Relaxed crystal structures

In4Se3S (P63/mmc), relaxed in r2SCAN+rVV10:
{"group": "P6_3/mmc", "cell": {"a": 7.956, "c": 16.822}, "sites": [["In", "12k", 0.1685, 0.337, 0.1671], ["In", "4f", "2/3", "1/3", 0.1674], ["Se", "12k", 0.8332, 0.6664, 0.0909], ["S", "4f", "1/3", "2/3", 0.0999]]}
